Relaxed structures from a DFT study of an adlayer of CO on Ru(10-15)

They can include metastable forms and reference structures, such as a clean host or a free molecule. Learned potentials proposed many of the starting structures, and made any amorphous part.

A slab (C20O20Ru80), relaxed in rev-vdW-DF2 with the first 40 atoms held:
120
Lattice="12.5651 0 0 -1.1695 10.7792 0 0 0 25" pbc="T T F"
Ru 6.883 0.747 6
Ru 6.591 3.442 6
Ru 6.299 6.136 6
Ru 6.006 8.831 6
Ru 0.308 0.034 6.134
Ru 0.016 2.728 6.134
Ru -0.276 5.423 6.134
Ru -0.569 8.118 6.134
Ru 4.544 1.856 6.803
Ru 4.252 4.551 6.803
Ru 3.96 7.246 6.803
Ru 3.667 9.941 6.803
Ru 10.535 1.143 6.937
Ru 10.242 3.838 6.937
Ru 9.95 6.533 6.937
Ru 9.657 9.227 6.937
Ru 2.498 0.271 7.607
Ru 2.205 2.966 7.607
Ru 1.913 5.661 7.607
Ru 1.621 8.355 7.607
Ru 8.196 2.252 7.741
Ru 7.903 4.947 7.741
Ru 7.611 7.642 7.741
Ru 7.318 10.337 7.741
Ru 0.159 1.381 8.411
Ru -0.134 4.075 8.411
Ru -0.426 6.77 8.411
Ru -0.718 9.465 8.411
Ru 6.149 0.667 8.544
Ru 5.857 3.362 8.544
Ru 5.564 6.057 8.544
Ru 5.272 8.752 8.544
Ru 10.385 2.49 9.214
Ru 10.092 5.185 9.214
Ru 9.8 7.88 9.214
Ru 9.508 10.574 9.214
Ru 3.81 1.777 9.348
Ru 3.518 4.471 9.348
Ru 3.225 7.166 9.348
Ru 2.933 9.861 9.348
Ru 8.297 0.895 9.992
Ru 8.006 3.591 9.978
Ru 7.714 6.293 9.978
Ru 7.418 8.988 9.994
Ru 1.769 0.203 10.132
Ru 1.491 2.889 10.128
Ru 1.2 5.58 10.125
Ru 0.893 8.268 10.125
Ru 5.693 4.707 10.836
Ru 5.128 10.097 10.826
Ru 12.001 1.307 10.918
Ru 5.989 1.997 10.87
Ru 11.71 4.003 10.92
Ru 11.414 6.678 10.916
Ru 5.402 7.421 10.874
Ru 11.097 9.394 10.898
Ru 9.645 2.418 11.625
Ru 9.347 5.103 11.62
Ru 3.319 5.814 11.647
Ru 9.059 7.792 11.628
Ru 8.773 10.496 11.633
Ru 3.896 0.444 11.655
Ru 3.609 3.111 11.652
Ru 3.021 8.486 11.654
Ru 0.613 9.604 12.324
Ru 1.574 1.548 12.423
Ru 1.296 4.229 12.409
Ru 0.994 6.906 12.404
Ru 7.364 3.523 12.51
Ru 7.073 6.222 12.514
Ru 7.668 0.828 12.603
Ru 6.795 8.922 12.629
Ru 11.128 8.028 13.22
C 10.192 1.131 13.302
Ru 11.672 2.643 13.269
C 9.861 3.806 13.316
Ru 11.346 5.335 13.287
C 9.57 6.49 13.311
C 9.338 9.175 13.303
Ru 10.798 10.717 13.261
C 2.42 9.778 13.379
Ru 4.365 10.012 13.444
Ru 5.01 4.627 13.491
Ru 5.356 1.948 13.557
Ru 4.771 7.319 13.56
O 9.222 1.05 14.103
O 8.861 3.7 14.084
O 8.58 6.379 14.087
O 8.38 9.037 14.111
O 1.521 9.675 14.238
C 1.719 1.37 14.32
C 1.389 4.227 14.315
C 1.237 7.02 14.291
C 6.089 10.185 14.419
C 4.31 3.168 14.802
C 4.072 5.895 14.84
C 4.853 0.56 14.947
C 6.719 2.1 14.883
C 6.333 4.762 14.862
C 6.164 7.464 14.857
C 4.011 8.565 14.961
C 11.375 8.132 15.11
C 11.65 2.659 15.176
C 11.214 5.381 15.191
C 10.645 10.706 15.165
O 1.369 7.08 15.434
O 1.823 1.3 15.468
O 1.45 4.243 15.468
O 6.543 10.246 15.498
O 7.361 2.147 15.835
O 6.966 4.834 15.818
O 6.797 7.547 15.813
O 3.855 3.136 15.877
O 3.68 5.82 15.938
O 4.508 0.463 16.055
O 3.683 8.595 16.079
O 11.557 2.666 16.32
O 10.986 5.406 16.316
O 11.481 8.175 16.253
O 10.385 10.686 16.282

A slab (C20O20Ru80), relaxed in rev-vdW-DF2 with the first 40 atoms held:
120
Lattice="12.5651 0 0 -1.1695 10.7792 0 0 0 25" pbc="T T F"
Ru 6.883 0.747 6
Ru 6.591 3.442 6
Ru 6.299 6.136 6
Ru 6.006 8.831 6
Ru 0.308 0.034 6.134
Ru 0.016 2.728 6.134
Ru -0.276 5.423 6.134
Ru -0.569 8.118 6.134
Ru 4.544 1.856 6.803
Ru 4.252 4.551 6.803
Ru 3.96 7.246 6.803
Ru 3.667 9.941 6.803
Ru 10.535 1.143 6.937
Ru 10.242 3.838 6.937
Ru 9.95 6.533 6.937
Ru 9.657 9.227 6.937
Ru 2.498 0.271 7.607
Ru 2.205 2.966 7.607
Ru 1.913 5.661 7.607
Ru 1.621 8.355 7.607
Ru 8.196 2.252 7.741
Ru 7.903 4.947 7.741
Ru 7.611 7.642 7.741
Ru 7.318 10.337 7.741
Ru 0.159 1.381 8.411
Ru -0.134 4.075 8.411
Ru -0.426 6.77 8.411
Ru -0.718 9.465 8.411
Ru 6.149 0.667 8.544
Ru 5.857 3.362 8.544
Ru 5.564 6.057 8.544
Ru 5.272 8.752 8.544
Ru 10.385 2.49 9.214
Ru 10.092 5.185 9.214
Ru 9.8 7.88 9.214
Ru 9.508 10.574 9.214
Ru 3.81 1.777 9.348
Ru 3.518 4.471 9.348
Ru 3.225 7.166 9.348
Ru 2.933 9.861 9.348
Ru 8.3 0.89 9.994
Ru 8.018 3.587 9.982
Ru 7.723 6.3 9.985
Ru 7.414 8.996 9.979
Ru 1.772 0.188 10.12
Ru 1.495 2.892 10.125
Ru 1.204 5.582 10.126
Ru 0.895 8.28 10.118
Ru 5.423 7.401 10.828
Ru 5.128 10.117 10.831
Ru 11.968 1.301 10.91
Ru 6.009 1.995 10.856
Ru 11.709 3.995 10.916
Ru 5.686 4.708 10.918
Ru 11.388 6.69 10.914
Ru 11.069 9.382 10.927
Ru 9.655 2.412 11.64
Ru 9.363 5.104 11.616
Ru 3.94 0.435 11.694
Ru 3.647 3.14 11.671
Ru 3.358 5.798 11.673
Ru 9.07 7.785 11.67
Ru 3.077 8.508 11.694
Ru 8.771 10.515 11.683
Ru 1.479 1.532 12.323
Ru 0.898 6.905 12.323
Ru 0.605 9.604 12.303
Ru 1.285 4.23 12.399
Ru 7.38 3.527 12.518
Ru 7.097 6.206 12.543
Ru 6.799 8.908 12.768
Ru 7.716 0.878 12.86
C 8.752 9.124 13.197
C 10.294 1.115 13.299
Ru 11.727 2.646 13.257
C 9.904 3.81 13.301
Ru 11.418 5.33 13.256
C 9.643 6.482 13.3
Ru 11.217 8.008 13.295
Ru 10.948 10.751 13.302
C 3.359 1.835 13.376
C 2.81 7.008 13.377
C 2.502 9.804 13.364
Ru 5.321 1.976 13.533
Ru 4.757 7.292 13.521
Ru 4.448 10.03 13.52
Ru 5.293 4.663 13.855
O 8.94 3.733 14.099
O 8.7 6.331 14.112
O 9.406 1.034 14.188
O 2.44 1.666 14.203
O 1.873 6.976 14.201
O 9.56 9.207 14.197
O 1.564 9.702 14.182
C 1.515 4.255 14.296
C 6.571 7.678 14.451
C 6.349 10.163 14.458
C 7.053 1.982 14.563
C 0.371 0.138 15.022
C 5.034 0.511 15.044
C -0.487 8.032 15.006
C 4.187 8.632 15.031
C 4.632 3.269 15.124
C 4.381 5.911 15.129
C 11.702 2.587 15.169
C 6.592 4.806 15.204
C 11.403 5.387 15.167
O 1.665 4.275 15.44
O 7.012 7.593 15.536
O 7.477 2.149 15.64
O 6.717 10.211 15.578
O 0.799 0.206 16.084
O 7.269 4.882 16.124
O -0.044 8.069 16.063
O 3.855 8.602 16.144
O 4.685 0.488 16.151
O 4.212 3.103 16.197
O 3.941 5.971 16.205
O 11.549 2.523 16.305
O 11.263 5.42 16.306

A slab (C20O20Ru80), relaxed in rev-vdW-DF2 with the first 40 atoms held:
120
Lattice="12.5651 0 0 -1.1695 10.7792 0 0 0 25" pbc="T T F"
Ru 6.883 0.747 6
Ru 6.591 3.442 6
Ru 6.299 6.136 6
Ru 6.006 8.831 6
Ru 0.308 0.034 6.134
Ru 0.016 2.728 6.134
Ru -0.276 5.423 6.134
Ru -0.569 8.118 6.134
Ru 4.544 1.856 6.803
Ru 4.252 4.551 6.803
Ru 3.96 7.246 6.803
Ru 3.667 9.941 6.803
Ru 10.535 1.143 6.937
Ru 10.242 3.838 6.937
Ru 9.95 6.533 6.937
Ru 9.657 9.227 6.937
Ru 2.498 0.271 7.607
Ru 2.205 2.966 7.607
Ru 1.913 5.661 7.607
Ru 1.621 8.355 7.607
Ru 8.196 2.252 7.741
Ru 7.903 4.947 7.741
Ru 7.611 7.642 7.741
Ru 7.318 10.337 7.741
Ru 0.159 1.381 8.411
Ru -0.134 4.075 8.411
Ru -0.426 6.77 8.411
Ru -0.718 9.465 8.411
Ru 6.149 0.667 8.544
Ru 5.857 3.362 8.544
Ru 5.564 6.057 8.544
Ru 5.272 8.752 8.544
Ru 10.385 2.49 9.214
Ru 10.092 5.185 9.214
Ru 9.8 7.88 9.214
Ru 9.508 10.574 9.214
Ru 3.81 1.777 9.348
Ru 3.518 4.471 9.348
Ru 3.225 7.166 9.348
Ru 2.933 9.861 9.348
Ru 8.3 0.905 10
Ru 8.023 3.604 10.001
Ru 7.717 6.288 9.981
Ru 7.432 8.982 9.978
Ru 1.765 0.188 10.118
Ru 1.485 2.897 10.132
Ru 1.193 5.582 10.119
Ru 0.89 8.278 10.113
Ru 6.028 2.008 10.841
Ru 5.699 4.687 10.795
Ru 5.403 7.41 10.771
Ru 5.147 10.122 10.815
Ru 11.971 1.306 10.91
Ru 11.713 4.015 10.925
Ru 11.083 9.367 10.927
Ru 11.367 6.691 10.955
Ru 9.668 2.428 11.643
Ru 3.647 3.119 11.646
Ru 3.345 5.813 11.602
Ru 3.933 0.423 11.67
Ru 9.347 5.137 11.665
Ru 9.051 7.748 11.686
Ru 3.048 8.509 11.659
Ru 8.778 10.524 11.661
Ru 1.492 1.524 12.318
Ru 0.639 9.598 12.306
Ru 1.342 4.238 12.425
Ru 0.985 6.919 12.386
Ru 6.989 6.199 12.616
Ru 7.4 3.558 12.698
Ru 6.795 8.893 12.709
Ru 7.708 0.859 12.773
C 8.759 9.124 13.146
C 10.298 1.133 13.276
Ru 11.756 2.643 13.255
C 9.973 3.897 13.294
Ru 11.505 5.327 13.345
Ru 10.957 10.759 13.284
C 3.384 1.733 13.354
Ru 4.954 4.65 13.435
Ru 4.654 7.286 13.413
Ru 11.218 8.04 13.377
C 2.517 9.707 13.393
Ru 5.328 1.949 13.475
Ru 4.452 10 13.476
O 9.4 1.018 14.148
O 9.054 3.722 14.131
O 2.481 1.565 14.195
C 1.535 6.914 14.209
O 9.539 9.25 14.165
O 1.583 9.666 14.215
C 1.734 4.058 14.28
C 6.853 4.952 14.322
C 10.169 6.525 14.323
C 6.842 7.521 14.257
C 6.349 10.105 14.398
C 7.081 2.068 14.478
C 4.433 5.924 14.942
C 0.366 0.249 15.002
C 5.059 0.497 15.005
C 4.799 3.328 14.978
C 4.283 8.526 14.977
C 11.574 2.566 15.162
C 11.954 5.222 15.192
O 9.439 6.478 15.235
C -0.716 8.251 15.165
O 1.778 6.932 15.336
O 1.937 3.971 15.413
O 7.19 4.931 15.449
O 7.079 7.544 15.408
O 6.729 10.172 15.511
O 7.491 2.159 15.572
O 0.795 0.395 16.056
O 4.703 0.485 16.108
O 4.619 3.251 16.124
O 4.226 5.897 16.088
O 4.083 8.556 16.123
O 11.285 2.479 16.269
O -0.457 5.263 16.33
O -0.506 8.338 16.288

A slab (C21O21Ru80), relaxed in rev-vdW-DF2 with the first 40 atoms held:
122
Lattice="12.5651 0 0 -1.1695 10.7792 0 0 0 25" pbc="T T F"
Ru 6.883 0.747 6
Ru 6.591 3.442 6
Ru 6.299 6.136 6
Ru 6.006 8.831 6
Ru 0.308 0.034 6.134
Ru 0.016 2.728 6.134
Ru -0.276 5.423 6.134
Ru -0.569 8.118 6.134
Ru 4.544 1.856 6.803
Ru 4.252 4.551 6.803
Ru 3.96 7.246 6.803
Ru 3.667 9.941 6.803
Ru 10.535 1.143 6.937
Ru 10.242 3.838 6.937
Ru 9.95 6.533 6.937
Ru 9.657 9.227 6.937
Ru 2.498 0.271 7.607
Ru 2.205 2.966 7.607
Ru 1.913 5.661 7.607
Ru 1.621 8.355 7.607
Ru 8.196 2.252 7.741
Ru 7.903 4.947 7.741
Ru 7.611 7.642 7.741
Ru 7.318 10.337 7.741
Ru 0.159 1.381 8.411
Ru -0.134 4.075 8.411
Ru -0.426 6.77 8.411
Ru -0.718 9.465 8.411
Ru 6.149 0.667 8.544
Ru 5.857 3.362 8.544
Ru 5.564 6.057 8.544
Ru 5.272 8.752 8.544
Ru 10.385 2.49 9.214
Ru 10.092 5.185 9.214
Ru 9.8 7.88 9.214
Ru 9.508 10.574 9.214
Ru 3.81 1.777 9.348
Ru 3.518 4.471 9.348
Ru 3.225 7.166 9.348
Ru 2.933 9.861 9.348
Ru 8.308 0.88 9.993
Ru 8.009 3.609 9.989
Ru 7.71 6.296 9.993
Ru 7.426 8.984 9.998
Ru 1.764 0.197 10.124
Ru 1.487 2.898 10.119
Ru 1.202 5.581 10.119
Ru 0.898 8.268 10.115
Ru 5.698 4.713 10.844
Ru 5.416 7.415 10.837
Ru 5.137 10.097 10.838
Ru 11.97 1.291 10.911
Ru 6.008 2.008 10.858
Ru 11.707 4.011 10.919
Ru 11.413 6.684 10.917
Ru 11.081 9.383 10.9
Ru 9.649 2.42 11.617
Ru 9.355 5.11 11.645
Ru 3.319 5.809 11.619
Ru 9.067 7.789 11.641
Ru 3.927 0.443 11.693
Ru 3.613 3.105 11.685
Ru 3.008 8.516 11.662
Ru 8.85 10.498 11.711
Ru 1.472 1.547 12.317
Ru 0.587 9.59 12.312
Ru 1.286 4.239 12.413
Ru 0.996 6.912 12.405
Ru 7.363 3.534 12.543
Ru 7.662 0.835 12.557
Ru 7.069 6.209 12.811
Ru 6.783 8.904 12.768
C 10.171 1.139 13.3
C 3.416 1.8 13.322
Ru 11.701 2.638 13.256
C 9.905 3.808 13.313
Ru 11.414 5.328 13.282
C 9.66 6.498 13.315
Ru 11.161 8.036 13.254
C 9.361 9.167 13.295
C 2.469 9.763 13.343
Ru 4.644 7.305 13.441
Ru 4.95 4.633 13.47
Ru 4.415 10.012 13.48
Ru 5.421 1.957 13.609
Ru 10.756 10.731 13.776
O 9.161 1.109 14.073
O 8.931 3.695 14.099
O 8.403 8.984 14.113
O 2.502 1.675 14.168
O 8.734 6.395 14.158
O 1.558 9.673 14.193
C 1.517 4.167 14.307
C 1.229 7.011 14.297
C 6.596 4.944 14.54
C 6.351 7.467 14.504
C 6.145 10.087 14.478
C 6.835 2.127 14.907
C 4.143 5.914 14.859
C 4.962 0.48 15.021
C 4.595 3.364 14.991
C 4.059 8.499 14.953
C 0.743 0.142 15.123
C 11.31 8.154 15.145
C 11.825 2.59 15.154
C 11.366 5.345 15.187
O 1.365 7.061 15.441
C 9.828 10.622 15.433
O 1.653 4.141 15.452
O 7.075 4.872 15.603
O 6.748 7.542 15.607
O 6.58 10.238 15.555
O 7.451 2.183 15.872
O 3.798 5.878 15.974
O 1.319 0.225 16.109
O 4.576 0.44 16.116
O 4.283 3.256 16.108
O 3.773 8.538 16.08
O 11.817 2.558 16.305
O 11.223 5.346 16.326
O 11.331 8.205 16.296
O 9.352 10.576 16.471

A slab (C21O21Ru80), relaxed in rev-vdW-DF2 with the first 40 atoms held:
122
Lattice="12.5651 0 0 -1.1695 10.7792 0 0 0 25" pbc="T T F"
Ru 6.883 0.747 6
Ru 6.591 3.442 6
Ru 6.299 6.136 6
Ru 6.006 8.831 6
Ru 0.308 0.034 6.134
Ru 0.016 2.728 6.134
Ru -0.276 5.423 6.134
Ru -0.569 8.118 6.134
Ru 4.544 1.856 6.803
Ru 4.252 4.551 6.803
Ru 3.96 7.246 6.803
Ru 3.667 9.941 6.803
Ru 10.535 1.143 6.937
Ru 10.242 3.838 6.937
Ru 9.95 6.533 6.937
Ru 9.657 9.227 6.937
Ru 2.498 0.271 7.607
Ru 2.205 2.966 7.607
Ru 1.913 5.661 7.607
Ru 1.621 8.355 7.607
Ru 8.196 2.252 7.741
Ru 7.903 4.947 7.741
Ru 7.611 7.642 7.741
Ru 7.318 10.337 7.741
Ru 0.159 1.381 8.411
Ru -0.134 4.075 8.411
Ru -0.426 6.77 8.411
Ru -0.718 9.465 8.411
Ru 6.149 0.667 8.544
Ru 5.857 3.362 8.544
Ru 5.564 6.057 8.544
Ru 5.272 8.752 8.544
Ru 10.385 2.49 9.214
Ru 10.092 5.185 9.214
Ru 9.8 7.88 9.214
Ru 9.508 10.574 9.214
Ru 3.81 1.777 9.348
Ru 3.518 4.471 9.348
Ru 3.225 7.166 9.348
Ru 2.933 9.861 9.348
Ru 8.305 0.891 9.997
Ru 8.01 3.585 9.992
Ru 7.719 6.289 9.976
Ru 7.43 9.008 9.991
Ru 1.759 0.191 10.123
Ru 1.483 2.899 10.115
Ru 1.21 5.586 10.12
Ru 0.901 8.266 10.116
Ru 6.012 1.997 10.844
Ru 5.133 10.12 10.839
Ru 11.961 1.295 10.895
Ru 11.707 4.005 10.918
Ru 5.688 4.692 10.877
Ru 11.416 6.681 10.92
Ru 5.392 7.414 10.876
Ru 11.08 9.386 10.906
Ru 9.657 2.418 11.632
Ru 9.354 5.106 11.622
Ru 9.064 7.79 11.611
Ru 3.912 0.423 11.676
Ru 3.6 3.136 11.673
Ru 3.334 5.817 11.653
Ru 3.022 8.489 11.674
Ru 8.855 10.501 11.714
Ru 1.451 1.542 12.312
Ru 0.571 9.579 12.313
Ru 1.282 4.245 12.405
Ru 0.989 6.911 12.407
Ru 7.078 6.219 12.496
Ru 7.375 3.523 12.578
Ru 6.783 8.915 12.55
Ru 7.67 0.84 12.788
C 10.241 1.133 13.299
C 3.328 1.775 13.329
Ru 11.723 2.634 13.262
C 9.906 3.817 13.31
Ru 11.377 5.324 13.289
C 9.577 6.481 13.315
Ru 11.097 8.009 13.263
C 9.29 9.143 13.304
C 2.464 9.75 13.325
Ru 5.284 1.958 13.485
Ru 4.414 10.006 13.481
Ru 5.091 4.657 13.613
Ru 4.826 7.335 13.629
Ru 10.758 10.684 13.788
O 9.271 1.101 14.123
O 8.93 3.744 14.1
O 8.58 6.371 14.08
O 8.292 8.947 14.069
O 2.424 1.656 14.184
O 1.557 9.671 14.181
C 1.484 4.172 14.301
C 1.178 7.023 14.302
C 6.986 2.083 14.508
C 6.122 10.287 14.479
C 6.439 4.804 14.942
C 4.087 5.901 14.908
C 4.964 0.538 14.986
C 4.572 3.266 14.988
C 6.137 7.474 14.99
C 4.008 8.589 14.994
C 0.736 0.062 15.148
C 11.846 2.553 15.156
C 11.314 5.307 15.194
C 11.227 8.1 15.158
O 1.614 4.142 15.447
O 1.297 7.082 15.447
C 9.819 10.576 15.438
O 7.425 2.198 15.588
O 6.574 10.25 15.561
O 7.096 4.858 15.881
O 6.786 7.569 15.93
O 3.65 5.853 15.991
O 1.308 0.131 16.137
O 4.622 0.504 16.095
O 4.216 3.156 16.092
O 3.629 8.615 16.096
O 11.844 2.507 16.308
O 11.155 5.282 16.331
O 11.23 8.133 16.31
O 9.343 10.508 16.474

A slab (C21O21Ru80), relaxed in rev-vdW-DF2 with the first 40 atoms held:
122
Lattice="12.5651 0 0 -1.1695 10.7792 0 0 0 25" pbc="T T F"
Ru 6.883 0.747 6
Ru 6.591 3.442 6
Ru 6.299 6.136 6
Ru 6.006 8.831 6
Ru 0.308 0.034 6.134
Ru 0.016 2.728 6.134
Ru -0.276 5.423 6.134
Ru -0.569 8.118 6.134
Ru 4.544 1.856 6.803
Ru 4.252 4.551 6.803
Ru 3.96 7.246 6.803
Ru 3.667 9.941 6.803
Ru 10.535 1.143 6.937
Ru 10.242 3.838 6.937
Ru 9.95 6.533 6.937
Ru 9.657 9.227 6.937
Ru 2.498 0.271 7.607
Ru 2.205 2.966 7.607
Ru 1.913 5.661 7.607
Ru 1.621 8.355 7.607
Ru 8.196 2.252 7.741
Ru 7.903 4.947 7.741
Ru 7.611 7.642 7.741
Ru 7.318 10.337 7.741
Ru 0.159 1.381 8.411
Ru -0.134 4.075 8.411
Ru -0.426 6.77 8.411
Ru -0.718 9.465 8.411
Ru 6.149 0.667 8.544
Ru 5.857 3.362 8.544
Ru 5.564 6.057 8.544
Ru 5.272 8.752 8.544
Ru 10.385 2.49 9.214
Ru 10.092 5.185 9.214
Ru 9.8 7.88 9.214
Ru 9.508 10.574 9.214
Ru 3.81 1.777 9.348
Ru 3.518 4.471 9.348
Ru 3.225 7.166 9.348
Ru 2.933 9.861 9.348
Ru 8.311 0.892 10.007
Ru 8.022 3.603 10.006
Ru 7.713 6.285 9.985
Ru 7.438 8.999 9.999
Ru 1.761 0.189 10.12
Ru 1.479 2.901 10.115
Ru 1.193 5.579 10.11
Ru 0.893 8.273 10.109
Ru 6.034 2.006 10.834
Ru 5.7 4.689 10.795
Ru 5.4 7.42 10.793
Ru 5.152 10.113 10.834
Ru 11.964 1.295 10.902
Ru 11.708 4.014 10.922
Ru 11.385 6.675 10.938
Ru 11.088 9.379 10.902
Ru 9.668 2.422 11.64
Ru 3.615 3.112 11.645
Ru 3.329 5.809 11.6
Ru 9.05 7.77 11.636
Ru 3.923 0.425 11.671
Ru 9.336 5.136 11.666
Ru 3.015 8.519 11.651
Ru 8.865 10.499 11.714
Ru 1.472 1.541 12.305
Ru 0.606 9.597 12.312
Ru 1.319 4.24 12.417
Ru 1.007 6.911 12.38
Ru 6.972 6.204 12.605
Ru 7.688 0.837 12.733
Ru 6.804 8.875 12.708
Ru 7.405 3.562 12.762
C 10.267 1.13 13.295
C 3.378 1.775 13.318
Ru 11.762 2.64 13.251
C 9.977 3.888 13.303
Ru 11.485 5.33 13.338
Ru 11.193 8.033 13.276
C 9.388 9.117 13.262
Ru 4.932 4.642 13.421
Ru 4.645 7.297 13.413
C 2.488 9.743 13.36
Ru 5.322 1.957 13.462
Ru 4.429 10.007 13.459
Ru 10.819 10.72 13.781
O 9.292 1.087 14.108
O 8.424 8.983 14.081
O 2.475 1.659 14.169
O 9.065 3.731 14.152
C 10.067 6.579 14.212
C 1.429 6.971 14.237
O 1.576 9.674 14.207
C 1.673 4.119 14.288
C 6.827 4.912 14.337
C 6.49 7.434 14.348
C 6.183 10.214 14.436
C 7.038 2.174 14.488
C 4.313 5.902 14.899
C 5.008 0.541 14.973
C 4.733 3.353 14.961
C 4.178 8.527 14.959
C 0.76 0.239 15.149
O 9.309 6.508 15.101
C 11.653 8.306 15.104
C 11.779 2.579 15.154
C 11.832 5.278 15.21
O 1.854 4.064 15.426
O 1.632 7.013 15.371
C 9.877 10.531 15.432
O 7.147 4.935 15.47
O 6.84 7.509 15.468
O 6.599 10.243 15.534
O 7.449 2.203 15.585
O 4.052 5.884 16.035
O 1.312 0.374 16.142
O 4.651 0.504 16.077
O 4.52 3.253 16.101
O 3.954 8.564 16.099
O -0.73 8.333 16.241
O 11.672 2.527 16.3
O 11.93 5.344 16.352
O 9.419 10.42 16.473

A slab (C21O21Ru80), relaxed in rev-vdW-DF2 with the first 40 atoms held:
122
Lattice="12.5651 0 0 -1.1695 10.7792 0 0 0 25" pbc="T T F"
Ru 6.883 0.747 6
Ru 6.591 3.442 6
Ru 6.299 6.136 6
Ru 6.006 8.831 6
Ru 0.308 0.034 6.134
Ru 0.016 2.728 6.134
Ru -0.276 5.423 6.134
Ru -0.569 8.118 6.134
Ru 4.544 1.856 6.803
Ru 4.252 4.551 6.803
Ru 3.96 7.246 6.803
Ru 3.667 9.941 6.803
Ru 10.535 1.143 6.937
Ru 10.242 3.838 6.937
Ru 9.95 6.533 6.937
Ru 9.657 9.227 6.937
Ru 2.498 0.271 7.607
Ru 2.205 2.966 7.607
Ru 1.913 5.661 7.607
Ru 1.621 8.355 7.607
Ru 8.196 2.252 7.741
Ru 7.903 4.947 7.741
Ru 7.611 7.642 7.741
Ru 7.318 10.337 7.741
Ru 0.159 1.381 8.411
Ru -0.134 4.075 8.411
Ru -0.426 6.77 8.411
Ru -0.718 9.465 8.411
Ru 6.149 0.667 8.544
Ru 5.857 3.362 8.544
Ru 5.564 6.057 8.544
Ru 5.272 8.752 8.544
Ru 10.385 2.49 9.214
Ru 10.092 5.185 9.214
Ru 9.8 7.88 9.214
Ru 9.508 10.574 9.214
Ru 3.81 1.777 9.348
Ru 3.518 4.471 9.348
Ru 3.225 7.166 9.348
Ru 2.933 9.861 9.348
Ru 8.299 0.892 9.978
Ru 8.017 3.586 9.974
Ru 7.724 6.297 9.975
Ru 7.42 8.992 9.979
Ru 1.775 0.196 10.124
Ru 1.481 2.896 10.127
Ru 1.202 5.576 10.148
Ru 0.907 8.293 10.127
Ru 5.992 2.024 10.84
Ru 5.419 7.401 10.84
Ru 5.117 10.099 10.817
Ru 11.957 1.296 10.934
Ru 11.665 3.982 10.897
Ru 5.693 4.704 10.871
Ru 11.388 6.683 10.926
Ru 11.071 9.389 10.926
Ru 9.377 5.106 11.62
Ru 3.972 0.446 11.718
Ru 9.658 2.427 11.664
Ru 9.078 7.782 11.662
Ru 3.114 8.506 11.707
Ru 8.763 10.486 11.688
Ru 3.658 3.156 11.752
Ru 3.407 5.809 11.752
Ru 1.468 1.52 12.338
Ru 0.9 6.955 12.33
Ru 0.589 9.636 12.319
Ru 7.371 3.555 12.524
Ru 1.208 4.256 12.453
Ru 7.084 6.189 12.52
Ru 7.684 0.853 12.772
Ru 6.84 8.897 12.795
C 9.635 1.049 13.188
C 8.801 9.114 13.207
C 9.931 3.812 13.294
C 2.983 4.397 13.3
C 9.624 6.469 13.272
Ru 11.218 8.002 13.294
C 3.431 1.799 13.41
Ru 11.762 2.635 13.352
Ru 11.398 5.325 13.429
C 2.902 7.128 13.384
C 2.533 9.825 13.366
Ru 11.024 10.726 13.354
Ru 5.39 1.98 13.63
Ru 4.85 7.31 13.643
Ru 4.472 10.026 13.561
Ru 5.412 4.677 13.899
O 8.956 3.753 14.089
O 8.666 6.343 14.083
O 10.389 1.132 14.217
O 2.471 1.679 14.199
O 1.938 7.122 14.172
O 9.575 9.173 14.226
O 1.587 9.723 14.175
C 0.693 4.886 14.335
C 6.593 10.261 14.381
C 7.313 1.904 14.493
O 3.33 4.419 14.49
C 6.702 7.806 14.525
C -0.502 7.896 15.008
C 5.067 0.468 15.08
C 4.261 8.745 15.114
C -0.691 10.771 15.053
C 12.22 2.662 15.21
C 6.726 4.826 15.21
C 5.087 3.003 15.31
C 10.929 5.348 15.281
C 4.706 6.237 15.309
O 1.081 4.974 15.439
O 6.982 10.314 15.496
O 7.748 2.092 15.564
O 7.163 7.717 15.597
O 7.417 4.904 16.124
O -0.071 7.835 16.07
O -0.261 10.772 16.117
O 4.632 0.448 16.16
O 3.94 8.685 16.231
O -0.257 2.622 16.353
O 4.864 3.064 16.445
O 10.615 5.333 16.379
O 4.463 6.113 16.435
